Relaxed point defects in ZnTiO3 (R-3)

Each is one defect in a periodic cell, named by the atoms that it adds and removes. Nearby atoms may have rearranged, and its site needn't be the most stable one. Unless it was free, the lattice is the bulk crystal's, which may come from another functional.

One interstitial N atom (NO48Ti16Zn16, charge -2, atomic moments summing to 0.8 μB), loosely relaxed in r2SCAN:
81
Lattice="-5.0711 -8.7833 0 -10.1421 0 0 -5.0711 -2.9278 -9.2494" pbc="T T T"
Ti -15.229 -8.796 -9.002
Ti -7.642 -4.451 -8.983
Ti -12.671 -4.379 -8.961
Ti -10.226 -8.791 -8.898
O -14.296 -10.192 -8.186
O -16.92 -8.925 -8.174
O -14.495 -7.27 -8.182
O -9.419 -7.239 -8.192
O -14.381 -4.554 -8.156
O -9.307 -4.568 -8.219
O -6.894 -2.929 -8.172
O -12.005 -2.813 -8.162
O -9.18 -10.174 -8.112
O -6.6 -5.781 -8.137
O -11.708 -5.655 -8.072
O -11.876 -9.142 -7.975
Zn -12.627 -7.342 -7.443
Zn -10.15 -2.969 -7.358
Zn -7.613 -7.314 -7.326
Zn -5.084 -2.939 -7.246
Zn -17.75 -10.241 -6.573
Zn -15.184 -5.871 -6.577
Zn -10.125 -5.882 -6.634
Zn -12.649 -10.265 -6.483
O -11.089 -7.461 -5.77
O -13.319 -5.973 -5.818
O -10.893 -4.207 -5.781
O -13.637 -3.02 -5.762
O -8.587 -3.026 -5.812
O -10.819 -10.38 -5.662
O -15.911 -10.29 -5.74
O -13.536 -8.636 -5.714
O -8.449 -8.626 -5.731
O -16.195 -7.397 -5.733
O -8.312 -5.937 -5.743
O -5.87 -4.286 -5.626
Ti -12.63 -4.397 -5.054
Ti -15.206 -8.768 -4.906
Ti -10.135 -8.845 -4.905
Ti -7.611 -4.367 -4.926
Ti -12.647 -7.313 -4.394
Ti -7.617 -7.318 -4.362
Ti -10.124 -2.917 -4.382
Ti -5.053 -3.029 -4.142
O -13.901 -4.44 -3.671
O -6.967 -2.984 -3.664
O -11.852 -5.831 -3.621
O -11.764 -3.062 -3.589
O -11.684 -8.692 -3.542
O -6.617 -8.677 -3.516
O -9.275 -7.507 -3.524
O -14.347 -7.425 -3.549
O -6.947 -5.779 -3.526
O -9.169 -4.309 -3.549
O -9.451 -1.359 -3.549
O -4.321 -1.38 -3.518
Zn -10.103 -5.87 -2.706
Zn -5.063 -5.79 -2.705
Zn -2.505 -1.488 -2.691
Zn -7.638 -1.409 -2.674
N -5.267 -3.72 -2.327
Zn -12.648 -4.421 -2.003
Zn -7.607 -4.39 -1.97
Zn -10.148 -8.773 -1.943
Zn -15.251 -8.734 -1.944
O -8.317 -8.872 -1.095
O -13.426 -8.815 -1.113
O -11.059 -7.153 -1.116
O -5.959 -7.128 -1.075
O -8.632 -5.997 -1.109
O -13.754 -5.901 -1.072
O -10.845 -4.462 -1.123
O -3.287 -2.797 -1.101
O -8.473 -2.741 -1.104
O -11.106 -1.55 -1.132
O -6.109 -1.486 -1.089
O -6.304 -4.549 -0.472
Ti -5.124 -3.015 -0.466
Ti -12.739 -7.289 -0.277
Ti -10.144 -2.907 -0.295
Ti -7.636 -7.36 -0.235

One interstitial N atom (NO48Ti16Zn16, charge +2, atomic moments summing to 0.8 μB), loosely relaxed in r2SCAN:
81
Lattice="-5.0711 -8.7833 0 -10.1421 0 0 -5.0711 -2.9278 -9.2494" pbc="T T T"
Ti -10.099 -8.86 -8.953
Ti -15.231 -8.794 -8.957
Ti -7.544 -4.356 -8.991
Ti -12.729 -4.359 -8.897
O -9.503 -7.207 -8.287
O -14.237 -10.161 -8.151
O -16.93 -8.934 -8.168
O -11.834 -8.904 -8.222
O -14.526 -7.254 -8.163
O -11.699 -5.774 -8.206
O -9.29 -4.499 -8.2
O -9.198 -10.153 -8.095
O -6.627 -5.747 -8.125
O -14.39 -4.549 -8.063
O -12.03 -2.805 -8.097
O -6.902 -2.817 -8.142
Zn -12.686 -7.333 -7.353
Zn -7.657 -7.319 -7.389
Zn -10.154 -2.914 -7.305
Zn -5.1 -2.941 -7.269
Zn -10.189 -5.933 -6.61
Zn -17.714 -10.268 -6.548
Zn -12.656 -10.294 -6.539
Zn -15.205 -5.864 -6.513
O -8.44 -8.65 -5.76
O -11.106 -7.487 -5.765
O -13.326 -5.993 -5.775
O -8.322 -5.994 -5.838
O -10.934 -4.278 -5.772
O -15.88 -10.374 -5.717
O -10.819 -10.405 -5.691
O -13.503 -8.673 -5.749
O -16.165 -7.451 -5.727
O -13.599 -3.049 -5.672
O -8.533 -3.049 -5.683
O -5.916 -4.246 -5.611
Ti -7.655 -4.552 -4.97
Ti -15.174 -8.812 -4.924
Ti -10.119 -8.839 -4.923
Ti -12.576 -4.504 -4.921
Ti -12.638 -7.397 -4.399
Ti -7.578 -7.425 -4.372
Ti -4.863 -2.989 -4.378
Ti -10.106 -2.936 -4.358
O -9.271 -7.534 -3.555
O -11.932 -5.852 -3.583
O -6.919 -5.835 -3.618
O -3.988 -4.481 -3.592
O -9.127 -4.378 -3.556
O -4.285 -1.408 -3.567
O -11.652 -8.731 -3.534
O -6.592 -8.74 -3.513
O -14.314 -7.572 -3.547
O -11.778 -3.161 -3.535
O -9.427 -1.435 -3.519
O -6.696 -3.003 -3.192
Zn -5.081 -5.994 -2.811
Zn -10.169 -5.943 -2.736
Zn -2.481 -1.531 -2.693
Zn -7.7 -1.262 -2.558
N -5.683 -3.284 -2.335
Zn -10.075 -8.744 -1.964
Zn -15.275 -8.76 -1.91
Zn -12.681 -4.415 -1.943
Zn -8.014 -4.39 -1.896
O -5.995 -4.304 -1.503
O -8.264 -8.842 -1.101
O -11.029 -7.15 -1.118
O -5.931 -7.061 -1.136
O -8.674 -6.004 -1.118
O -13.701 -5.932 -1.095
O -10.841 -4.453 -1.101
O -3.353 -2.755 -1.087
O -11.128 -1.537 -1.078
O -13.464 -8.828 -1.038
O -8.497 -2.693 -1.05
O -6.083 -1.331 -0.976
Ti -12.662 -7.299 -0.284
Ti -7.617 -7.296 -0.268
Ti -5.03 -2.71 -0.253
Ti -10.176 -2.942 -0.232

One interstitial N atom (NO48Ti16Zn16, charge +4, atomic moments summing to 0.8 μB), loosely relaxed in r2SCAN:
81
Lattice="-5.0711 -8.7833 0 -10.1421 0 0 -5.0711 -2.9278 -9.2494" pbc="T T T"
Ti -15.239 -8.808 -8.906
Ti -10.109 -8.799 -8.907
Ti -12.682 -4.363 -8.907
O -14.222 -10.151 -8.101
O -9.146 -10.164 -8.094
O -16.903 -8.958 -8.095
O -11.849 -8.936 -8.144
O -14.492 -7.232 -8.143
O -9.455 -7.247 -8.104
O -11.689 -5.795 -8.141
O -6.684 -5.651 -8.111
O -14.354 -4.567 -8.103
O -9.154 -4.561 -8.116
O -6.976 -2.97 -8.116
O -11.982 -2.845 -8.096
Zn -7.592 -7.324 -7.414
Zn -10.151 -2.944 -7.417
Zn -5.076 -2.916 -7.415
Zn -12.675 -7.32 -7.205
Zn -17.749 -10.248 -6.56
Ti -7.606 -4.394 -6.552
Zn -12.712 -10.124 -6.51
Zn -10.228 -5.952 -6.51
Zn -15.087 -5.888 -6.51
O -8.592 -2.997 -5.852
O -8.319 -5.945 -5.85
O -5.906 -4.238 -5.848
O -10.89 -10.37 -5.715
O -15.927 -10.286 -5.655
O -8.484 -8.652 -5.656
O -13.56 -8.558 -5.665
O -11.165 -7.466 -5.666
O -16.211 -7.342 -5.715
O -13.306 -5.938 -5.664
O -10.926 -4.253 -5.714
O -13.622 -3.025 -5.66
Ti -10.225 -8.859 -4.857
Ti -15.237 -8.675 -4.857
Ti -12.572 -4.424 -4.858
Ti -7.725 -7.361 -4.464
Ti -4.981 -3.02 -4.466
Ti -10.112 -2.809 -4.469
Ti -12.676 -7.324 -4.258
N -7.608 -4.394 -3.76
O -11.72 -8.755 -3.469
O -6.667 -8.606 -3.53
O -9.316 -7.474 -3.536
O -14.398 -7.433 -3.472
O -11.917 -5.778 -3.471
O -7.053 -5.575 -3.462
O -8.907 -4.285 -3.459
O -4.084 -4.335 -3.534
O -6.862 -3.324 -3.46
O -11.723 -3.104 -3.533
O -4.432 -1.477 -3.535
O -9.418 -1.375 -3.538
Zn -2.536 -1.47 -2.959
Zn -10.096 -5.902 -2.584
Zn -5.061 -5.795 -2.584
Zn -7.666 -1.488 -2.586
Zn -10.191 -8.8 -1.928
Zn -15.199 -8.731 -1.931
Zn -12.637 -4.431 -1.93
O -3.396 -2.805 -1.151
O -11.085 -1.546 -1.155
O -8.33 -8.831 -1.149
O -5.941 -7.147 -1.056
O -8.62 -5.992 -1.064
O -10.82 -4.46 -1.057
O -5.712 -4.47 -1.061
O -8.482 -2.718 -1.061
O -6.053 -1.574 -1.06
O -13.387 -8.861 -1.04
O -10.986 -7.169 -1.038
O -13.655 -5.935 -1.043
Zn -7.604 -4.395 -1.031
Ti -12.678 -7.319 -0.264
Ti -7.604 -7.333 -0.215
Ti -10.156 -2.924 -0.217
Ti -5.057 -2.915 -0.217
Ti -2.531 -1.467 -0.103

One interstitial N atom (NO114Ti38Zn38, charge -1), loosely relaxed in r2SCAN:
191
Lattice="7.6066 10.2472 4.6247 12.6776 -1.4639 -4.6247 -5.0711 11.7111 -4.6247" pbc="T T T"
O 8.452 8.636 -8.164
O 8.694 11.838 -8.075
O 5.692 10.251 -8.028
Zn 7.615 10.293 -7.361
Zn 7.598 7.326 -6.563
Zn 10.132 11.722 -6.555
Zn 5.07 11.699 -6.549
O 9.279 4.569 -5.729
O 6.612 5.774 -5.719
O 11.684 5.813 -5.698
O 4.362 7.246 -5.72
O 9.427 7.26 -5.725
O 1.684 8.938 -5.718
O 6.752 8.939 -5.707
O 11.824 8.951 -5.717
O 4.075 10.156 -5.706
O 9.154 10.16 -5.715
O 1.829 11.631 -5.725
O 6.912 11.631 -5.72
O 11.965 11.639 -5.722
O 4.218 13.329 -5.728
O 9.288 13.352 -5.713
O 6.622 14.548 -5.727
O 11.69 14.549 -5.722
O 9.433 16.022 -5.722
Ti 7.603 4.398 -4.908
Ti 12.69 4.407 -4.879
Ti 0.001 8.78 -4.9
Ti 5.069 8.781 -4.902
Ti 10.136 8.789 -4.905
Ti 2.535 13.169 -4.913
Ti 7.606 13.175 -4.911
Ti 12.67 13.176 -4.907
Ti 10.139 17.56 -4.91
Ti 12.625 1.445 -4.456
Ti 7.605 10.246 -4.353
Ti 5.067 14.635 -4.358
Ti 5.061 5.854 -4.343
Ti 10.145 5.859 -4.346
Ti 2.534 10.24 -4.34
Ti -2.531 10.253 -4.346
Ti 12.675 10.251 -4.344
Ti 10.138 14.639 -4.348
Ti 12.67 19.02 -4.326
O 13.358 3.024 -3.555
O 8.568 0.088 -3.531
O 10.998 1.26 -3.483
O 8.308 3.014 -3.521
O 6.042 4.483 -3.524
O 11.114 4.506 -3.497
O 3.374 5.688 -3.529
O 8.447 5.699 -3.531
O 13.552 5.73 -3.503
O 0.695 7.383 -3.526
O 5.761 7.391 -3.521
O 10.829 7.406 -3.519
O -1.552 8.866 -3.533
O 3.511 8.865 -3.514
O 8.585 8.874 -3.522
O 13.662 8.877 -3.525
O 0.851 10.078 -3.52
O 5.918 10.084 -3.525
O 10.996 10.089 -3.525
O -1.811 11.768 -3.522
O 3.232 11.782 -3.533
O 8.305 11.788 -3.528
O 13.381 11.786 -3.527
O 0.989 13.261 -3.527
O 6.052 13.264 -3.534
O 11.12 13.263 -3.523
O -1.655 14.499 -3.523
O 3.385 14.477 -3.54
O 8.455 14.475 -3.524
O 13.523 14.476 -3.53
O 5.764 16.173 -3.533
O 10.839 16.174 -3.524
O 15.914 16.169 -3.523
O 8.581 17.648 -3.526
O 13.662 17.637 -3.515
O 10.978 18.851 -3.525
Zn 5.064 2.919 -2.693
Zn 10.155 2.916 -2.706
Zn 15.175 2.92 -2.716
Zn -2.528 7.323 -2.677
Zn 2.526 7.314 -2.681
Zn 7.603 7.318 -2.702
Zn 12.668 7.332 -2.688
Zn 0 11.713 -2.685
Zn 5.066 11.714 -2.705
Zn 10.139 11.711 -2.697
Zn 15.215 11.715 -2.688
Zn 2.531 16.099 -2.696
Zn 7.601 16.1 -2.7
Zn 12.676 16.101 -2.685
Zn 10.143 20.488 -2.685
Zn 2.518 13.178 -1.951
Zn 7.608 13.18 -1.955
Zn 5.066 0.017 -1.931
Zn 2.519 4.393 -1.929
Zn 7.607 4.387 -1.948
Zn 12.68 4.381 -1.949
Zn -0.004 8.788 -1.927
Zn 5.066 8.783 -1.938
Zn 10.144 8.777 -1.94
Zn 15.23 8.785 -1.927
Zn 12.667 13.169 -1.942
Zn 17.718 13.167 -1.95
Zn -0.005 17.56 -1.942
Zn 5.064 17.571 -1.943
Zn 10.136 17.563 -1.937
O 4.353 13.095 -1.15
O 4.225 1.636 -1.084
O 1.563 2.832 -1.096
O 6.631 2.835 -1.109
O 4.368 4.32 -1.11
O 9.44 4.313 -1.105
O -0.768 4.488 -1.1
O 1.697 6.039 -1.098
O 6.752 6.012 -1.103
O 11.83 6.012 -1.101
O 16.878 5.997 -1.102
O 4.096 7.237 -1.097
O 9.161 7.22 -1.11
O 14.234 7.236 -1.094
O 1.836 8.716 -1.096
O 6.906 8.703 -1.112
O 11.974 8.702 -1.098
O 17.067 8.691 -1.095
O 4.216 10.414 -1.105
O 9.294 10.406 -1.121
O 14.351 10.401 -1.106
O 1.548 11.625 -1.102
O 6.631 11.622 -1.118
O 11.692 11.616 -1.106
O 16.683 11.659 -1.101
O 9.434 13.098 -1.099
O 14.482 13.12 -1.094
O 1.671 14.798 -1.104
O 6.749 14.81 -1.13
O 11.816 14.799 -1.102
O 4.063 16.026 -1.125
O 9.156 16.012 -1.102
O 1.825 17.479 -1.1
O 6.905 17.492 -1.107
O 4.214 19.191 -1.104
O 6.644 20.395 -1.108
Ti 10.147 5.847 -0.292
Ti 5.062 5.85 -0.281
Ti 7.608 10.246 -0.311
Ti 12.685 10.245 -0.279
Ti 2.53 10.252 -0.279
Ti 5.055 14.636 -0.331
Ti 10.139 14.638 -0.284
Ti 2.533 19.008 -0.269
Ti 2.52 1.469 -0.243
Ti 17.755 10.246 -0.248
Ti 5.074 2.923 0.272
Ti 2.541 7.327 0.287
Ti 7.601 7.293 0.259
Ti 12.685 7.315 0.273
Ti 5.066 11.71 0.258
Ti 10.157 11.703 0.265
Ti 15.227 11.721 0.27
Ti 2.526 16.103 0.274
Ti 7.586 16.11 0.269
O 5.732 13.298 0.984
O 5.777 4.473 1.088
O 3.519 5.941 1.097
O 8.586 5.936 1.086
O 10.999 7.139 1.095
O 5.926 7.164 1.09
O 8.346 8.83 1.066
O 3.247 8.872 1.095
O 13.378 8.852 1.098
O 6.068 10.341 1.082
O 11.127 10.331 1.095
O 8.477 11.506 1.082
O 13.516 11.547 1.086
O 3.396 11.551 1.093
O 10.833 13.245 1.094
O 3.509 14.726 1.074
O 8.573 14.722 1.091
O 5.904 15.958 1.06
Zn 7.614 13.164 1.77
Zn 5.069 8.793 1.95
Zn 10.195 8.761 1.93
Zn 7.725 10.025 2.588
N 6.524 12.388 3.253
O 6.596 8.615 3.51
O 9.518 10.153 3.517
O 7.005 11.257 3.971

One interstitial N atom (NO114Ti38Zn38, atomic moments summing to 0.8 μB), loosely relaxed in r2SCAN:
191
Lattice="7.6066 10.2472 4.6247 12.6776 -1.4639 -4.6247 -5.0711 11.7111 -4.6247" pbc="T T T"
O 8.45 8.642 -8.159
O 8.615 11.852 -8.117
O 5.693 10.267 -8.031
Zn 7.601 10.279 -7.331
Zn 7.599 7.325 -6.554
Zn 10.14 11.718 -6.554
Zn 5.068 11.694 -6.529
O 9.286 4.565 -5.72
O 6.615 5.775 -5.715
O 11.686 5.819 -5.723
O 4.364 7.245 -5.716
O 9.43 7.257 -5.721
O 1.681 8.942 -5.715
O 6.75 8.944 -5.708
O 11.822 8.961 -5.725
O 4.069 10.154 -5.704
O 9.153 10.166 -5.725
O 1.83 11.635 -5.725
O 6.909 11.638 -5.724
O 11.975 11.643 -5.723
O 4.219 13.331 -5.735
O 9.296 13.344 -5.714
O 6.626 14.55 -5.735
O 11.701 14.557 -5.716
O 9.443 16.024 -5.715
Ti 7.602 4.399 -4.907
Ti 12.674 4.477 -4.892
Ti -0.004 8.785 -4.902
Ti 5.067 8.781 -4.898
Ti 10.138 8.795 -4.909
Ti 2.535 13.173 -4.913
Ti 7.61 13.178 -4.909
Ti 12.68 13.175 -4.901
Ti 10.144 17.565 -4.901
Ti 5.07 14.637 -4.357
Ti 12.728 1.577 -4.327
Ti 5.061 5.856 -4.337
Ti 10.127 5.866 -4.337
Ti 2.532 10.246 -4.337
Ti 7.601 10.249 -4.347
Ti -2.54 10.254 -4.345
Ti 12.679 10.253 -4.343
Ti 10.143 14.641 -4.335
Ti 12.675 19.013 -4.32
O 8.577 0.099 -3.52
O 11.035 1.285 -3.538
O 8.311 3.017 -3.517
O 13.407 3.044 -3.49
O 6.046 4.485 -3.522
O 11.125 4.517 -3.503
O 3.376 5.691 -3.523
O 8.446 5.702 -3.525
O 13.546 5.725 -3.51
O 0.693 7.394 -3.523
O 5.76 7.395 -3.519
O 10.834 7.409 -3.525
O -1.559 8.876 -3.531
O 3.51 8.871 -3.513
O 8.586 8.877 -3.528
O 13.663 8.878 -3.526
O 0.843 10.09 -3.524
O 5.917 10.089 -3.525
O 10.997 10.089 -3.531
O -1.839 11.793 -3.52
O 3.231 11.789 -3.532
O 8.306 11.791 -3.532
O 13.385 11.787 -3.526
O 0.983 13.264 -3.529
O 6.056 13.265 -3.536
O 11.125 13.262 -3.522
O -1.673 14.489 -3.523
O 3.387 14.476 -3.541
O 8.457 14.478 -3.525
O 13.53 14.474 -3.524
O 5.771 16.171 -3.534
O 10.843 16.175 -3.516
O 15.913 16.172 -3.517
O 8.586 17.649 -3.523
O 13.664 17.639 -3.508
O 10.984 18.855 -3.519
Zn 5.064 2.927 -2.698
Zn 10.159 2.92 -2.708
Zn 15.251 2.937 -2.663
Zn -2.535 7.324 -2.684
Zn 2.526 7.32 -2.684
Zn 7.6 7.325 -2.701
Zn 12.668 7.337 -2.687
Zn -0.006 11.723 -2.688
Zn 5.067 11.718 -2.703
Zn 10.14 11.711 -2.7
Zn 15.221 11.711 -2.685
Zn 2.532 16.095 -2.691
Zn 7.603 16.103 -2.691
Zn 12.679 16.097 -2.677
Zn 10.143 20.489 -2.681
Zn 7.609 13.184 -1.952
Zn 5.074 0.018 -1.937
Zn 2.518 4.4 -1.929
Zn 7.607 4.383 -1.942
Zn 12.683 4.404 -1.916
Zn 0.001 8.813 -1.942
Zn 5.065 8.785 -1.937
Zn 10.146 8.776 -1.941
Zn 15.223 8.786 -1.931
Zn 2.529 13.177 -1.947
Zn 12.669 13.171 -1.939
Zn 17.742 13.16 -1.923
Zn 0.012 17.573 -1.933
Zn 5.061 17.571 -1.94
Zn 10.137 17.565 -1.929
O 4.212 1.638 -1.094
O 1.528 2.847 -1.077
O 6.62 2.837 -1.105
O 4.361 4.322 -1.101
O 9.444 4.311 -1.108
O 1.689 6.039 -1.089
O 6.751 6.008 -1.104
O 11.831 6.021 -1.102
O 16.886 6.005 -1.094
O 4.09 7.236 -1.095
O 9.163 7.214 -1.116
O 14.235 7.233 -1.094
O 1.835 8.718 -1.095
O 6.906 8.702 -1.118
O 11.977 8.704 -1.098
O 17.051 8.699 -1.085
O 4.218 10.415 -1.105
O 9.299 10.409 -1.132
O 14.356 10.404 -1.101
O 1.552 11.626 -1.102
O 6.633 11.625 -1.118
O 11.695 11.618 -1.107
O 16.683 11.66 -1.089
O 4.364 13.095 -1.135
O 9.435 13.102 -1.095
O 14.484 13.119 -1.088
O 1.68 14.798 -1.1
O 6.751 14.81 -1.114
O 11.819 14.8 -1.096
O 4.075 16.024 -1.113
O 9.155 16.016 -1.097
O 1.835 17.477 -1.097
O 6.899 17.493 -1.097
O 4.212 19.2 -1.102
O 6.639 20.405 -1.106
O -0.731 4.437 -1.03
Ti 2.53 1.467 -0.265
Ti 10.148 5.846 -0.289
Ti 5.063 5.854 -0.279
Ti 7.615 10.246 -0.328
Ti 12.687 10.245 -0.281
Ti 2.532 10.256 -0.281
Ti 5.059 14.635 -0.311
Ti 10.14 14.643 -0.282
Ti 2.537 19.003 -0.263
Ti 17.716 10.232 -0.218
Ti 5.073 2.928 0.276
Ti 2.55 7.334 0.286
Ti 7.604 7.283 0.252
Ti 12.691 7.316 0.275
Ti 5.068 11.702 0.262
Ti 10.163 11.704 0.26
Ti 15.218 11.733 0.274
Ti 2.534 16.096 0.281
Ti 7.588 16.115 0.276
O 8.375 8.819 1.044
O 5.743 13.284 1.013
O 5.771 4.47 1.094
O 8.588 5.93 1.087
O 3.528 5.954 1.104
O 11.007 7.128 1.095
O 5.932 7.164 1.091
O 3.246 8.872 1.101
O 13.383 8.855 1.098
O 6.075 10.331 1.079
O 11.134 10.333 1.093
O 3.399 11.547 1.096
O 8.484 11.493 1.078
O 13.517 11.55 1.091
O 10.828 13.248 1.102
O 3.515 14.724 1.086
O 8.58 14.731 1.103
O 5.914 15.946 1.092
Zn 7.65 13.16 1.768
Zn 5.069 8.79 1.947
Zn 10.227 8.753 1.921
Zn 7.763 9.956 2.55
N 6.508 12.291 3.183
O 6.597 8.614 3.515
O 9.509 10.159 3.516
O 6.924 11.208 3.846

One interstitial Fe atom (FeO48Ti16Zn16, charge +2), loosely relaxed in r2SCAN:
81
Lattice="-5.0711 -8.7833 0 -10.1421 0 0 -5.0711 -2.9278 -9.2494" pbc="T T T"
Ti -10.146 -5.856 -9.2
Ti -15.211 -8.789 -8.953
Ti -10.128 -8.82 -9.008
Ti -12.713 -4.391 -9.009
Ti -7.587 -4.371 -9.01
O -9.154 -10.16 -8.164
O -11.818 -8.929 -8.196
O -6.645 -5.774 -8.196
O -14.36 -4.567 -8.163
O -11.966 -2.873 -8.197
O -6.919 -2.853 -8.165
O -14.217 -10.158 -8.142
O -16.902 -8.961 -8.148
O -9.434 -7.279 -8.105
O -14.526 -7.238 -8.146
O -11.727 -5.765 -8.101
O -9.269 -4.535 -8.102
Zn -5.075 -2.934 -7.484
Zn -12.694 -7.348 -7.3
Zn -7.579 -7.321 -7.3
Zn -10.157 -2.906 -7.302
Zn -17.731 -10.223 -6.578
Zn -12.704 -10.248 -6.576
Zn -15.196 -5.88 -6.574
Zn -10.137 -5.854 -6.392
O -10.848 -10.291 -5.772
O -5.942 -4.251 -5.776
O -13.627 -3.022 -5.776
O -15.899 -10.332 -5.731
O -13.523 -8.609 -5.729
O -8.465 -8.641 -5.681
O -16.208 -7.412 -5.735
O -11.129 -7.411 -5.714
O -13.387 -5.915 -5.68
O -8.293 -5.933 -5.712
O -10.993 -4.22 -5.714
O -8.567 -3.013 -5.682
Ti -15.213 -8.782 -4.925
Ti -10.155 -8.75 -4.869
Ti -12.641 -4.396 -4.869
Ti -7.625 -4.416 -4.868
Ti -5.066 -2.931 -4.677
Ti -12.694 -7.322 -4.335
Ti -7.596 -7.34 -4.335
Ti -10.127 -2.917 -4.334
O -11.694 -8.693 -3.522
O -6.605 -8.692 -3.524
O -14.362 -7.5 -3.526
O -9.296 -7.498 -3.518
O -11.983 -5.767 -3.519
O -6.909 -5.786 -3.526
O -9.141 -4.307 -3.515
O -4.149 -4.243 -3.478
O -11.819 -3.093 -3.526
O -6.667 -3.07 -3.477
O -4.394 -1.474 -3.476
O -9.454 -1.38 -3.527
Zn -10.14 -5.86 -2.681
Zn -5.074 -5.895 -2.727
Zn -2.5 -1.451 -2.729
Zn -7.636 -1.444 -2.728
Fe -5.07 -2.93 -2.314
Zn -15.212 -8.784 -1.946
Zn -10.138 -8.748 -1.9
Zn -12.647 -4.415 -1.9
Zn -7.641 -4.408 -1.899
O -5.746 -4.385 -1.154
O -3.473 -2.79 -1.151
O -5.991 -1.617 -1.151
O -13.369 -8.875 -1.109
O -8.302 -8.856 -1.102
O -10.99 -7.143 -1.101
O -5.915 -7.145 -1.111
O -13.66 -5.95 -1.105
O -8.607 -5.95 -1.104
O -10.829 -4.479 -1.103
O -8.464 -2.766 -1.103
O -11.142 -1.552 -1.113
Ti -12.659 -7.32 -0.293
Ti -7.613 -7.302 -0.293
Ti -10.156 -2.943 -0.294

One interstitial Fe atom (FeO48Ti16Zn16, charge +4, atomic moments summing to 2 μB), loosely relaxed in r2SCAN:
81
Lattice="-5.0711 -8.7833 0 -10.1421 0 0 -5.0711 -2.9278 -9.2494" pbc="T T T"
Ti -10.148 -5.856 -9.08
Ti -10.105 -8.862 -9.001
Ti -12.762 -4.389 -9.001
Ti -7.561 -4.33 -9.001
Ti -15.211 -8.789 -8.947
O -11.811 -8.915 -8.217
O -6.66 -5.775 -8.215
O -11.958 -2.885 -8.217
O -6.916 -2.842 -8.151
O -14.206 -10.153 -8.144
O -9.145 -10.165 -8.148
O -16.903 -8.973 -8.149
O -9.427 -7.285 -8.109
O -14.535 -7.231 -8.147
O -11.738 -5.765 -8.101
O -14.372 -4.571 -8.148
O -9.267 -4.525 -8.104
Zn -5.074 -2.932 -7.542
Zn -12.705 -7.357 -7.302
Zn -7.565 -7.329 -7.306
Zn -10.159 -2.889 -7.306
Zn -17.719 -10.213 -6.574
Zn -12.718 -10.242 -6.572
Zn -15.194 -5.898 -6.571
Zn -10.139 -5.854 -6.333
O -10.856 -10.285 -5.769
O -5.944 -4.262 -5.774
O -13.616 -3.021 -5.776
O -15.89 -10.339 -5.731
O -8.472 -8.654 -5.661
O -13.522 -8.597 -5.729
O -16.219 -7.417 -5.733
O -11.138 -7.404 -5.729
O -13.396 -5.903 -5.659
O -8.295 -5.945 -5.727
O -10.983 -4.215 -5.728
O -8.552 -3.012 -5.663
Ti -15.213 -8.783 -4.93
Ti -10.177 -8.707 -4.877
Ti -7.65 -4.456 -4.877
Ti -12.593 -4.398 -4.875
Ti -5.064 -2.93 -4.797
Ti -7.589 -7.361 -4.332
Ti -12.716 -7.317 -4.331
Ti -10.113 -2.9 -4.331
O -11.68 -8.687 -3.526
O -6.598 -8.691 -3.517
O -14.365 -7.507 -3.519
O -9.303 -7.512 -3.52
O -11.992 -5.753 -3.519
O -6.922 -5.777 -3.53
O -9.125 -4.307 -3.517
O -11.822 -3.106 -3.53
O -9.459 -1.375 -3.519
O -4.226 -4.207 -3.432
O -6.599 -3.021 -3.43
O -4.386 -1.559 -3.43
Zn -10.14 -5.861 -2.688
Zn -5.099 -5.928 -2.727
Zn -2.461 -1.454 -2.728
Zn -7.654 -1.407 -2.728
Fe -5.07 -2.93 -2.314
Zn -15.213 -8.783 -1.94
Zn -10.112 -8.714 -1.9
Zn -12.628 -4.452 -1.899
Zn -7.679 -4.406 -1.901
O -5.754 -4.3 -1.2
O -3.542 -2.839 -1.199
O -5.914 -1.652 -1.197
O -13.361 -8.889 -1.108
O -8.289 -8.866 -1.099
O -10.989 -7.136 -1.109
O -5.908 -7.131 -1.109
O -13.673 -5.955 -1.102
O -8.614 -5.952 -1.111
O -10.822 -4.485 -1.109
O -8.46 -2.754 -1.099
O -11.158 -1.553 -1.111
Ti -12.638 -7.325 -0.296
Ti -7.621 -7.282 -0.296
Ti -10.169 -2.959 -0.297
